Relaxed structures from a DFT study of SiHN(C(CH3)(NCH3))(CH3) adsorbed on Ni/Si-terminated NiSi(111)

They can include metastable forms and reference structures, such as a clean host or a free molecule. Learned potentials proposed many of the starting structures, and made any amorphous part.

A slab (C4H10N2Ni42Si49), relaxed in rev-vdW-DF2 with the first 51 atoms held:
107
Lattice="12.2077 0 0 -3.6401 9.4845 0 0 0 27.5" pbc="T T F"
Si 10.925 0.632 6
Si 5.643 3.794 6
Si 0.36 6.955 6
Ni 10.224 2.833 6.214
Ni 4.942 5.995 6.214
Ni -0.341 9.156 6.214
Si 5.426 0.475 6.349
Si 0.144 3.637 6.349
Si 7.069 6.798 6.349
Si 1.746 1.488 6.425
Si 8.671 4.65 6.425
Si 3.389 7.811 6.425
Ni 3.874 2.291 6.56
Ni -1.409 5.453 6.56
Ni 5.516 8.614 6.56
Si 8.455 1.331 6.774
Si 3.172 4.492 6.774
Si -2.11 7.654 6.774
Ni 6.365 2.25 7.511
Ni 1.083 5.412 7.511
Ni 8.008 8.573 7.511
Ni -0.119 1.743 7.78
Ni 6.806 4.905 7.78
Ni 1.523 8.066 7.78
Si 9.998 2.662 8.517
Si 4.716 5.824 8.517
Si -0.567 8.985 8.517
Ni 2.372 1.702 8.731
Ni 9.297 4.863 8.731
Ni 4.015 8.025 8.731
Si 6.102 0.357 8.942
Si 4.499 2.505 8.866
Si 0.82 3.518 8.942
Si -0.783 5.667 8.866
Si 7.745 6.68 8.942
Si 6.142 8.828 8.866
Ni 8.229 1.16 9.077
Ni 2.947 4.321 9.077
Ni -2.336 7.483 9.077
Si 0.603 0.2 9.291
Si 7.528 3.361 9.291
Si 2.246 6.522 9.291
Ni 10.721 1.119 10.028
Ni 5.438 4.28 10.028
Ni 0.156 7.441 10.028
Ni 4.236 0.612 10.296
Ni -1.046 3.773 10.296
Ni 5.879 6.934 10.296
Si 2.147 1.531 11.033
Si 9.072 4.692 11.033
Si 3.789 7.854 11.033
Ni 6.727 0.554 11.215
Ni 1.446 3.711 11.228
Ni 8.353 6.907 11.334
Si 8.852 1.346 11.422
Si 3.59 4.502 11.433
Si -0.072 5.535 11.446
Si -1.694 7.671 11.384
Si 6.798 8.722 11.448
Si 5.164 2.365 11.477
Ni 0.384 0.009 11.566
Ni 7.298 3.19 11.612
Ni 2.047 6.323 11.579
Si 6.628 5.393 11.746
Si -0.327 2.222 11.795
Si 1.329 8.541 11.787
Ni 9.753 3.132 12.561
Ni 4.49 6.292 12.612
Ni -0.805 9.448 12.555
Ni -1.963 5.727 12.736
Ni 3.269 2.581 12.837
Ni 4.953 8.918 12.869
Si 6.518 0.236 13.58
Si 1.272 3.456 13.624
Ni 5.67 2.431 13.705
Ni 0.445 5.682 13.695
Ni 7.381 8.903 13.687
Si 8.71 7.116 13.846
Si 0.97 0.227 13.904
Ni 6.311 4.828 13.853
Si 2.58 6.384 13.943
Si 9.491 1.233 14.023
Ni -0.54 1.917 14.003
Si 7.803 3.047 13.98
Si -1.029 7.533 13.973
Ni 1.137 8.168 13.986
Si 4.126 4.336 14.062
Si -1.098 4.111 14.215
Si 6.01 7.129 14.196
Si 4.153 0.875 14.296
Si 8.138 5.275 15.157
H 4.297 8.668 15.587
H 9.445 4.719 15.752
N 5.708 7.197 16.051
C 4.705 8.184 16.481
N 7.232 5.534 16.749
C 6.257 6.422 17.001
H 3.868 7.707 17.013
H 5.155 8.968 17.112
H 8.158 3.736 17.291
C 7.58 4.536 17.773
H 6.682 4.079 18.21
C 5.749 6.561 18.411
H 4.75 6.105 18.505
H 8.207 4.965 18.57
H 5.647 7.619 18.681
H 6.413 6.088 19.137

A slab (C4H10N2Ni42Si49), relaxed in rev-vdW-DF2 with the first 51 atoms held:
107
Lattice="12.2077 0 0 -3.6401 9.4845 0 0 0 27.5" pbc="T T F"
Si 10.925 0.632 6
Si 5.643 3.794 6
Si 0.36 6.955 6
Ni 10.224 2.833 6.214
Ni 4.942 5.995 6.214
Ni -0.341 9.156 6.214
Si 5.426 0.475 6.349
Si 0.144 3.637 6.349
Si 7.069 6.798 6.349
Si 1.746 1.488 6.425
Si 8.671 4.65 6.425
Si 3.389 7.811 6.425
Ni 3.874 2.291 6.56
Ni -1.409 5.453 6.56
Ni 5.516 8.614 6.56
Si 8.455 1.331 6.774
Si 3.172 4.492 6.774
Si -2.11 7.654 6.774
Ni 6.365 2.25 7.511
Ni 1.083 5.412 7.511
Ni 8.008 8.573 7.511
Ni -0.119 1.743 7.78
Ni 6.806 4.905 7.78
Ni 1.523 8.066 7.78
Si 9.998 2.662 8.517
Si 4.716 5.824 8.517
Si -0.567 8.985 8.517
Ni 2.372 1.702 8.731
Ni 9.297 4.863 8.731
Ni 4.015 8.025 8.731
Si 6.102 0.357 8.942
Si 4.499 2.505 8.866
Si 0.82 3.518 8.942
Si -0.783 5.667 8.866
Si 7.745 6.68 8.942
Si 6.142 8.828 8.866
Ni 8.229 1.16 9.077
Ni 2.947 4.321 9.077
Ni -2.336 7.483 9.077
Si 0.603 0.2 9.291
Si 7.528 3.361 9.291
Si 2.246 6.522 9.291
Ni 10.721 1.119 10.028
Ni 5.438 4.28 10.028
Ni 0.156 7.441 10.028
Ni 4.236 0.612 10.296
Ni -1.046 3.773 10.296
Ni 5.879 6.934 10.296
Si 2.147 1.531 11.033
Si 9.072 4.692 11.033
Si 3.789 7.854 11.033
Ni 8.384 6.886 11.209
Ni 6.705 0.554 11.278
Ni 1.402 3.745 11.329
Si 8.859 1.305 11.435
Si 5.205 2.392 11.374
Si 3.538 4.533 11.374
Si -1.691 7.646 11.434
Si -0.077 5.554 11.504
Si 6.797 8.666 11.531
Ni 7.336 3.161 11.57
Ni 2.064 6.37 11.631
Ni -3.267 9.474 11.577
Si -0.319 2.196 11.77
Si 6.667 5.39 11.766
Si 1.287 8.54 11.795
Ni 9.789 3.107 12.53
Ni 4.544 6.223 12.531
Ni -0.83 9.455 12.566
Ni 3.321 2.611 12.663
Ni -1.94 5.74 12.883
Ni 4.87 8.848 12.952
Si 6.469 0.341 13.649
Ni 5.761 2.492 13.609
Si 8.216 6.579 13.603
Ni 7.336 8.797 13.748
Ni 0.562 5.576 13.802
Si 1.418 3.152 13.929
Si 7.891 3.166 13.95
Si 4.32 4.249 13.92
Ni 6.472 4.978 13.947
Si 3.094 7.323 13.882
Si 9.499 1.214 14.05
Ni -0.504 1.791 13.958
Si -1.077 7.532 14.045
Ni 1.028 8.34 13.995
Si -2.735 9.479 13.956
Si -0.994 3.997 14.157
Si 3.968 1.134 14.263
Si 5.883 7.157 14.407
Si 2.148 5.802 15.354
N 3.309 4.303 15.578
N 3.217 1.79 15.732
C 2.414 3.001 15.674
H 4.839 5.356 16.607
C 4.239 4.445 16.735
H 4.088 0.249 16.841
H 4.919 3.581 16.767
H 0.812 3.99 16.759
H 1.969 6.209 16.788
H 0.808 2.227 16.868
C 1.464 3.11 16.858
C 3.377 1.073 17
H 2.43 0.627 17.352
H 3.667 4.519 17.671
H 3.78 1.715 17.801
H 1.977 3.17 17.831

A slab (C4H10N2Ni42Si49), relaxed in rev-vdW-DF2 with the first 51 atoms held:
107
Lattice="12.2077 0 0 -3.6401 9.4845 0 0 0 27.5" pbc="T T F"
Si 10.925 0.632 6
Si 5.643 3.794 6
Si 0.36 6.955 6
Ni 10.224 2.833 6.214
Ni 4.942 5.995 6.214
Ni -0.341 9.156 6.214
Si 5.426 0.475 6.349
Si 0.144 3.637 6.349
Si 7.069 6.798 6.349
Si 1.746 1.488 6.425
Si 8.671 4.65 6.425
Si 3.389 7.811 6.425
Ni 3.874 2.291 6.56
Ni -1.409 5.453 6.56
Ni 5.516 8.614 6.56
Si 8.455 1.331 6.774
Si 3.172 4.492 6.774
Si -2.11 7.654 6.774
Ni 6.365 2.25 7.511
Ni 1.083 5.412 7.511
Ni 8.008 8.573 7.511
Ni -0.119 1.743 7.78
Ni 6.806 4.905 7.78
Ni 1.523 8.066 7.78
Si 9.998 2.662 8.517
Si 4.716 5.824 8.517
Si -0.567 8.985 8.517
Ni 2.372 1.702 8.731
Ni 9.297 4.863 8.731
Ni 4.015 8.025 8.731
Si 6.102 0.357 8.942
Si 4.499 2.505 8.866
Si 0.82 3.518 8.942
Si -0.783 5.667 8.866
Si 7.745 6.68 8.942
Si 6.142 8.828 8.866
Ni 8.229 1.16 9.077
Ni 2.947 4.321 9.077
Ni -2.336 7.483 9.077
Si 0.603 0.2 9.291
Si 7.528 3.361 9.291
Si 2.246 6.522 9.291
Ni 10.721 1.119 10.028
Ni 5.438 4.28 10.028
Ni 0.156 7.441 10.028
Ni 4.236 0.612 10.296
Ni -1.046 3.773 10.296
Ni 5.879 6.934 10.296
Si 2.147 1.531 11.033
Si 9.072 4.692 11.033
Si 3.789 7.854 11.033
Ni 6.725 0.553 11.221
Ni 1.446 3.711 11.225
Ni 8.353 6.907 11.334
Si 8.851 1.346 11.418
Si 3.589 4.498 11.431
Si -1.694 7.668 11.388
Si 6.799 8.721 11.447
Si 5.166 2.365 11.477
Si -0.076 5.534 11.45
Ni 0.384 0.009 11.567
Ni 7.3 3.19 11.613
Ni 2.045 6.322 11.577
Si 6.631 5.394 11.738
Si -0.323 2.223 11.792
Si 1.328 8.54 11.79
Ni 9.759 3.131 12.555
Ni 4.488 6.288 12.602
Ni -0.805 9.445 12.555
Ni 3.272 2.578 12.837
Ni -1.968 5.729 12.751
Ni 4.951 8.917 12.869
Si 6.524 0.226 13.596
Si 1.275 3.455 13.622
Ni 5.678 2.426 13.704
Ni 0.447 5.681 13.695
Ni 7.379 8.899 13.685
Ni 6.31 4.83 13.837
Si 0.968 0.209 13.908
Si 2.582 6.383 13.94
Si 8.688 7.098 13.861
Si 9.499 1.238 14.008
Ni -0.531 1.91 13.998
Si 7.811 3.054 13.982
Si -1.033 7.532 13.981
Ni 1.136 8.164 13.989
Si 4.127 4.334 14.06
Si -1.089 4.104 14.213
Si 5.991 7.136 14.191
Si 4.159 0.873 14.292
Si 8.11 5.266 15.192
H 9.398 4.752 15.837
H 4.763 9.037 15.788
N 5.641 7.156 16.034
H 3.671 7.854 16.523
C 4.717 8.204 16.499
N 7.084 5.427 16.733
C 6.029 6.233 16.932
H 8.311 3.892 17.454
H 5.014 8.584 17.486
H 6.575 3.587 17.689
C 7.356 4.365 17.713
C 5.252 6.08 18.213
H 4.273 6.56 18.15
H 5.093 5.016 18.427
H 7.442 4.767 18.733
H 5.798 6.511 19.068

A slab (C4H10N2Ni42Si49), relaxed in rev-vdW-DF2 with the first 51 atoms held:
107
Lattice="12.2077 0 0 -3.6401 9.4845 0 0 0 27.5" pbc="T T F"
Si 10.925 0.632 6
Si 5.643 3.794 6
Si 0.36 6.955 6
Ni 10.224 2.833 6.214
Ni 4.942 5.995 6.214
Ni -0.341 9.156 6.214
Si 5.426 0.475 6.349
Si 0.144 3.637 6.349
Si 7.069 6.798 6.349
Si 1.746 1.488 6.425
Si 8.671 4.65 6.425
Si 3.389 7.811 6.425
Ni 3.874 2.291 6.56
Ni -1.409 5.453 6.56
Ni 5.516 8.614 6.56
Si 8.455 1.331 6.774
Si 3.172 4.492 6.774
Si -2.11 7.654 6.774
Ni 6.365 2.25 7.511
Ni 1.083 5.412 7.511
Ni 8.008 8.573 7.511
Ni -0.119 1.743 7.78
Ni 6.806 4.905 7.78
Ni 1.523 8.066 7.78
Si 9.998 2.662 8.517
Si 4.716 5.824 8.517
Si -0.567 8.985 8.517
Ni 2.372 1.702 8.731
Ni 9.297 4.863 8.731
Ni 4.015 8.025 8.731
Si 6.102 0.357 8.942
Si 4.499 2.505 8.866
Si 0.82 3.518 8.942
Si -0.783 5.667 8.866
Si 7.745 6.68 8.942
Si 6.142 8.828 8.866
Ni 8.229 1.16 9.077
Ni 2.947 4.321 9.077
Ni -2.336 7.483 9.077
Si 0.603 0.2 9.291
Si 7.528 3.361 9.291
Si 2.246 6.522 9.291
Ni 10.721 1.119 10.028
Ni 5.438 4.28 10.028
Ni 0.156 7.441 10.028
Ni 4.236 0.612 10.296
Ni -1.046 3.773 10.296
Ni 5.879 6.934 10.296
Si 2.147 1.531 11.033
Si 9.072 4.692 11.033
Si 3.789 7.854 11.033
Ni 6.726 0.554 11.215
Ni 1.446 3.711 11.227
Ni 8.353 6.907 11.335
Si 8.852 1.346 11.421
Si 3.59 4.502 11.433
Si -0.073 5.535 11.447
Si -1.694 7.67 11.385
Si 6.798 8.722 11.448
Si 5.165 2.365 11.477
Ni 0.384 0.009 11.566
Ni 7.298 3.19 11.611
Ni 2.047 6.323 11.579
Si 6.628 5.393 11.745
Si -0.326 2.222 11.794
Si 1.329 8.541 11.787
Ni 9.755 3.131 12.56
Ni 4.49 6.291 12.611
Ni -0.805 9.448 12.555
Ni -1.964 5.728 12.739
Ni 3.269 2.581 12.837
Ni 4.953 8.918 12.869
Si 6.517 0.235 13.581
Si 1.272 3.456 13.624
Ni 5.671 2.431 13.705
Ni 0.446 5.683 13.695
Ni 7.38 8.903 13.687
Si 8.706 7.113 13.85
Si 0.969 0.224 13.905
Ni 6.31 4.828 13.851
Si 2.58 6.385 13.944
Si 9.492 1.234 14.022
Ni -0.538 1.916 14.002
Si 7.804 3.048 13.979
Si -1.03 7.533 13.975
Ni 1.137 8.167 13.986
Si 4.126 4.337 14.062
Si -1.096 4.109 14.215
Si 6.008 7.13 14.195
Si 4.153 0.875 14.296
Si 8.135 5.272 15.162
H 4.337 8.71 15.596
H 9.437 4.721 15.768
N 5.701 7.192 16.049
C 4.711 8.191 16.484
N 7.203 5.509 16.743
C 6.225 6.394 16.994
H 3.85 7.72 16.982
H 5.165 8.943 17.15
H 8.117 3.697 17.263
C 7.521 4.481 17.748
H 6.61 4.009 18.141
H 4.667 6.075 18.442
C 5.683 6.502 18.394
H 8.12 4.888 18.578
H 5.604 7.553 18.697
H 6.31 5.984 19.122

A slab (C4H10N2Ni42Si49), relaxed in rev-vdW-DF2 with the first 51 atoms held:
107
Lattice="12.2077 0 0 -3.6401 9.4845 0 0 0 27.5" pbc="T T F"
Si 10.925 0.632 6
Si 5.643 3.794 6
Si 0.36 6.955 6
Ni 10.224 2.833 6.214
Ni 4.942 5.995 6.214
Ni -0.341 9.156 6.214
Si 5.426 0.475 6.349
Si 0.144 3.637 6.349
Si 7.069 6.798 6.349
Si 1.746 1.488 6.425
Si 8.671 4.65 6.425
Si 3.389 7.811 6.425
Ni 3.874 2.291 6.56
Ni -1.409 5.453 6.56
Ni 5.516 8.614 6.56
Si 8.455 1.331 6.774
Si 3.172 4.492 6.774
Si -2.11 7.654 6.774
Ni 6.365 2.25 7.511
Ni 1.083 5.412 7.511
Ni 8.008 8.573 7.511
Ni -0.119 1.743 7.78
Ni 6.806 4.905 7.78
Ni 1.523 8.066 7.78
Si 9.998 2.662 8.517
Si 4.716 5.824 8.517
Si -0.567 8.985 8.517
Ni 2.372 1.702 8.731
Ni 9.297 4.863 8.731
Ni 4.015 8.025 8.731
Si 6.102 0.357 8.942
Si 4.499 2.505 8.866
Si 0.82 3.518 8.942
Si -0.783 5.667 8.866
Si 7.745 6.68 8.942
Si 6.142 8.828 8.866
Ni 8.229 1.16 9.077
Ni 2.947 4.321 9.077
Ni -2.336 7.483 9.077
Si 0.603 0.2 9.291
Si 7.528 3.361 9.291
Si 2.246 6.522 9.291
Ni 10.721 1.119 10.028
Ni 5.438 4.28 10.028
Ni 0.156 7.441 10.028
Ni 4.236 0.612 10.296
Ni -1.046 3.773 10.296
Ni 5.879 6.934 10.296
Si 2.147 1.531 11.033
Si 9.072 4.692 11.033
Si 3.789 7.854 11.033
Ni 6.727 0.552 11.218
Ni 1.445 3.71 11.228
Ni 8.355 6.896 11.241
Si 8.862 1.33 11.434
Si 3.591 4.525 11.442
Si -1.7 7.667 11.435
Ni 0.392 0.004 11.548
Si 5.156 2.364 11.5
Si -0.093 5.531 11.468
Si 6.819 8.708 11.479
Ni 7.299 3.163 11.578
Ni 2.038 6.33 11.588
Si 6.573 5.364 11.73
Si -0.347 2.228 11.799
Si 1.341 8.55 11.803
Ni 9.747 3.144 12.548
Ni -0.784 9.444 12.582
Ni 4.487 6.325 12.658
Ni -1.98 5.763 12.801
Ni 3.257 2.61 12.879
Ni 4.985 8.931 12.924
Si 8.179 6.408 13.527
Si 6.548 0.269 13.612
Si 1.243 3.53 13.615
Si 1.041 0.631 13.703
Ni 5.7 2.511 13.727
Ni 0.41 5.733 13.725
Ni 7.592 8.836 13.733
Ni 6.403 4.977 13.905
Ni -0.616 2.025 14.025
Si 7.831 3.172 13.955
Si 4.189 4.391 14.035
Si 2.54 6.408 13.955
Ni 1.109 8.207 14.008
Si 9.471 1.25 14.054
Si -1.104 7.539 14.119
Si 5.987 7.293 14.245
Si 4.201 0.913 14.315
Si -1.157 4.183 14.269
Si -3.126 8.189 15.348
N 5.991 7.226 16.094
H 4.083 8.081 16.056
N 8.296 6.822 16.419
H -2.765 9.045 16.541
H -1.948 6.121 16.611
C 4.67 7.424 16.714
H 4.115 6.478 16.828
C 7.018 6.747 16.828
H 9.033 4.988 17.21
C 9.308 6.052 17.155
H 4.763 7.924 17.688
H 6.903 4.933 17.925
C 6.726 6.008 18.104
H 9.468 6.444 18.173
H 5.689 6.121 18.424
H 7.391 6.32 18.919
